Relaxed structures: R-3 CrCl3(0001) on P-3m1 ZrSe2(0001)

3 cells of CrCl3(0001) on 7 of ZrSe2(0001), with [1-100] along [5-4-10]; the film is strained by −2.6% and −2.6% in the plane and +2.8% along its normal. The learned potential PET-MAD placed the film on the substrate, for up to three pairs of terminations. DFT then relaxed up to 6 Å on each side of the interface, with the rest of the substrate held and the rest of the film rigid, and the same atoms of each slab alone.

The interface (72 Cl, 24 Cr, 56 Se and 28 Zr atoms), relaxed in r2SCAN+rVV10:
180
Lattice="-1.898 9.862 0 -7.5918 -6.5747 0 0 0 60.48" pbc="T T F"
Se -7.59 -2.192 7.519
Se -3.795 -2.192 7.519
Se -5.692 1.095 7.519
Se -1.897 1.095 7.519
Se -7.59 4.383 7.519
Se -3.795 4.383 7.519
Se -1.897 7.67 7.519
Zr -5.699 -3.296 9.081
Zr -7.597 -0.009 9.081
Zr -3.801 -0.009 9.081
Zr -5.699 3.279 9.081
Zr -1.903 3.279 9.081
Zr -3.801 6.566 9.081
Zr -1.903 9.853 9.081
Se -7.593 -4.382 10.638
Se -5.695 -1.094 10.638
Se -1.899 -1.095 10.638
Se -7.593 2.193 10.638
Se -3.797 2.193 10.638
Se -5.695 5.48 10.638
Se -1.899 5.48 10.638
Se -7.592 -2.192 13.657
Se -3.796 -2.192 13.657
Se -5.694 1.096 13.657
Se -1.898 1.096 13.657
Se -7.592 4.383 13.657
Se -3.796 4.383 13.657
Se -1.898 7.67 13.657
Zr -5.694 -3.287 15.225
Zr -7.592 0 15.225
Zr -3.796 0 15.225
Zr 0 0 15.225
Zr -5.694 3.287 15.225
Zr -1.898 3.287 15.225
Zr -3.796 6.575 15.225
Se -7.592 -4.383 16.792
Se -5.694 -1.096 16.792
Se -1.898 -1.096 16.792
Se -7.592 2.192 16.792
Se -3.796 2.192 16.792
Se -5.694 5.479 16.792
Se -1.898 5.479 16.792
Se -7.592 -2.192 19.849
Se -3.796 -2.192 19.849
Se -5.694 1.096 19.849
Se -1.898 1.096 19.849
Se -7.592 4.383 19.849
Se -3.796 4.383 19.849
Se -1.898 7.67 19.849
Zr -5.694 -3.287 21.417
Zr -7.592 0 21.417
Zr -3.796 0 21.417
Zr 0 0 21.417
Zr -5.694 3.287 21.417
Zr -1.898 3.287 21.417
Zr -3.796 6.575 21.417
Se -7.592 -4.383 22.985
Se -5.694 -1.096 22.985
Se -1.898 -1.096 22.985
Se -7.592 2.192 22.985
Se -3.796 2.192 22.985
Se -5.694 5.479 22.985
Se -1.898 5.479 22.985
Se -7.585 -2.18 25.997
Se -3.796 -2.181 25.999
Se -5.693 1.103 25.997
Se -1.893 1.1 25.998
Se -7.594 4.394 26
Se -3.795 4.394 25.995
Se -1.897 7.685 26.001
Zr -7.588 -6.565 27.571
Zr -5.693 -3.277 27.566
Zr -7.59 0.011 27.563
Zr -3.795 0.007 27.564
Zr -5.692 3.294 27.556
Zr -1.894 3.294 27.553
Zr -3.796 6.585 27.563
Se -7.587 -4.369 29.13
Se -5.692 -1.083 29.135
Se -1.899 -1.085 29.13
Se -7.586 2.202 29.13
Se -3.785 2.201 29.116
Se -5.693 5.481 29.12
Se -1.897 5.492 29.113
Cl -6.373 -2.778 32.533
Cl -3.724 -0.478 32.532
Cl -7.037 0.659 32.537
Cl -1.351 1.759 32.534
Cl -4.481 2.708 32.545
Cl -7.52 3.906 32.529
Cl -5.133 6.148 32.543
Cl -2.571 8.176 32.535
Cl -1.829 4.992 32.552
Cr -5.079 -4.151 33.9
Cr -8.242 -3.059 33.902
Cr -2.547 -1.959 33.9
Cr -8.874 0.23 33.906
Cr -3.183 1.327 33.903
Cr -6.347 2.423 33.899
Cl -6.949 -4.434 35.261
Cl -4.386 -2.391 35.263
Cl -7.694 -1.25 35.266
Cl -2.003 -0.153 35.261
Cl -5.053 1.047 35.264
Cl -8.183 1.993 35.262
Cl -2.488 3.084 35.267
Cl -5.802 4.231 35.263
Cl -3.154 6.527 35.266
Cl -6.237 -2.667 38.392
Cl -3.887 -0.418 38.392
Cl -7.01 0.493 38.392
Cl -1.316 1.588 38.392
Cl -4.339 2.812 38.392
Cl -7.683 3.965 38.392
Cl -1.989 5.061 38.392
Cl -5.112 5.972 38.392
Cl -2.441 8.291 38.392
Cr -7.609 -6.343 39.764
Cr -5.079 -4.151 39.759
Cr -5.711 -0.864 39.764
Cr -8.875 0.232 39.759
Cr -3.181 1.327 39.759
Cr -3.814 4.615 39.764
Cl -6.903 -4.597 41.13
Cl -4.553 -2.349 41.13
Cl -7.576 -1.125 41.13
Cl -1.883 -0.029 41.13
Cl -5.005 0.882 41.13
Cl -8.349 2.034 41.13
Cl -2.655 3.13 41.13
Cl -5.678 4.354 41.13
Cl -3.107 6.36 41.13
Cl -6.418 -2.61 44.289
Cl -3.846 -0.603 44.289
Cl -6.87 0.621 44.289
Cl -1.176 1.716 44.289
Cl -4.52 2.869 44.289
Cl -7.642 3.78 44.289
Cl -1.948 4.876 44.289
Cl -4.972 6.1 44.289
Cl -2.622 8.348 44.289
Cr -7.609 -6.343 45.655
Cr -8.242 -3.056 45.66
Cr -2.548 -1.96 45.66
Cr -5.711 -0.864 45.655
Cr -6.344 2.423 45.66
Cr -3.814 4.615 45.655
Cl -7.084 -4.54 47.027
Cl -4.413 -2.221 47.027
Cl -7.536 -1.31 47.027
Cl -1.842 -0.214 47.027
Cl -5.186 0.939 47.027
Cl -8.209 2.162 47.027
Cl -2.515 3.258 47.027
Cl -5.638 4.169 47.027
Cl -3.288 6.417 47.027
Cl -6.377 -2.795 50.186
Cl -3.707 -0.475 50.186
Cl -7.051 0.678 50.186
Cl -1.357 1.773 50.186
Cl -4.479 2.684 50.186
Cl -7.503 3.908 50.186
Cl -1.809 5.004 50.186
Cl -5.153 6.157 50.186
Cl -2.581 8.163 50.186
Cr -5.079 -4.151 51.557
Cr -8.242 -3.056 51.552
Cr -2.548 -1.96 51.552
Cr -8.875 0.232 51.557
Cr -3.181 1.327 51.557
Cr -6.344 2.423 51.552
Cl -6.944 -4.412 52.924
Cl -4.372 -2.406 52.924
Cl -7.716 -1.253 52.924
Cl -2.022 -0.157 52.924
Cl -5.046 1.067 52.924
Cl -8.168 1.977 52.924
Cl -2.474 3.073 52.924
Cl -5.818 4.226 52.924
Cl -3.148 6.545 52.924

The strained slab of R-3 CrCl3(0001) alone (72 Cl and 24 Cr atoms), relaxed in r2SCAN+rVV10:
96
Lattice="-1.898 9.862 0 -7.5918 -6.5747 0 0 0 33.6" pbc="T T F"
Cl -6.373 -2.778 6.595
Cl -3.725 -0.481 6.596
Cl -7.038 0.664 6.595
Cl -1.344 1.76 6.595
Cl -4.475 2.701 6.595
Cl -7.521 3.903 6.596
Cl -1.827 4.998 6.596
Cl -5.14 6.143 6.594
Cl -2.577 8.18 6.594
Cr -5.079 -4.152 7.96
Cr -8.242 -3.057 7.957
Cr -2.549 -1.96 7.957
Cr -8.875 0.232 7.96
Cr -3.181 1.327 7.96
Cr -6.344 2.423 7.957
Cl -6.949 -4.43 9.322
Cl -4.385 -2.393 9.322
Cl -7.698 -1.249 9.321
Cl -2.004 -0.153 9.321
Cl -5.051 1.048 9.322
Cl -8.181 1.99 9.322
Cl -2.487 3.086 9.322
Cl -5.8 4.23 9.321
Cl -3.154 6.527 9.322
Cl -6.237 -2.667 12.482
Cl -3.888 -0.419 12.482
Cl -7.01 0.492 12.482
Cl -1.316 1.588 12.482
Cl -4.34 2.812 12.482
Cl -7.684 3.965 12.482
Cl -1.99 5.06 12.482
Cl -5.112 5.971 12.482
Cl -2.442 8.291 12.482
Cr -5.079 -4.152 13.849
Cr -8.875 0.231 13.849
Cr -3.181 1.327 13.849
Cr -7.61 -6.343 13.854
Cr -5.712 -0.865 13.854
Cr -3.814 4.614 13.854
Cl -6.903 -4.598 15.221
Cl -4.553 -2.349 15.221
Cl -7.577 -1.125 15.221
Cl -1.883 -0.03 15.221
Cl -5.005 0.881 15.221
Cl -8.349 2.034 15.221
Cl -2.655 3.13 15.221
Cl -5.679 4.354 15.221
Cl -3.107 6.36 15.221
Cl -6.418 -2.61 18.379
Cl -3.847 -0.604 18.379
Cl -6.87 0.62 18.379
Cl -1.176 1.716 18.379
Cl -4.52 2.869 18.379
Cl -7.643 3.78 18.379
Cl -1.949 4.875 18.379
Cl -4.972 6.099 18.379
Cl -2.622 8.348 18.379
Cr -7.61 -6.343 19.746
Cr -5.712 -0.865 19.746
Cr -3.814 4.614 19.746
Cr -8.242 -3.056 19.751
Cr -2.549 -1.96 19.751
Cr -6.344 2.423 19.751
Cl -7.084 -4.541 21.117
Cl -4.413 -2.221 21.117
Cl -7.536 -1.311 21.117
Cl -1.842 -0.215 21.117
Cl -5.186 0.938 21.117
Cl -8.209 2.162 21.117
Cl -2.516 3.258 21.117
Cl -5.638 4.168 21.117
Cl -3.288 6.417 21.117
Cl -6.377 -2.795 24.276
Cl -3.707 -0.476 24.276
Cl -7.051 0.677 24.276
Cl -1.357 1.773 24.276
Cl -4.479 2.684 24.276
Cl -7.503 3.908 24.276
Cl -1.809 5.003 24.276
Cl -5.153 6.156 24.276
Cl -2.581 8.163 24.276
Cr -5.079 -4.152 25.648
Cr -8.242 -3.056 25.643
Cr -2.549 -1.96 25.643
Cr -8.875 0.231 25.648
Cr -3.181 1.327 25.648
Cr -6.344 2.423 25.643
Cl -6.944 -4.413 27.014
Cl -4.372 -2.406 27.014
Cl -7.716 -1.253 27.014
Cl -2.023 -0.158 27.014
Cl -5.046 1.066 27.014
Cl -8.168 1.977 27.014
Cl -2.475 3.073 27.014
Cl -5.819 4.226 27.014
Cl -3.148 6.545 27.014
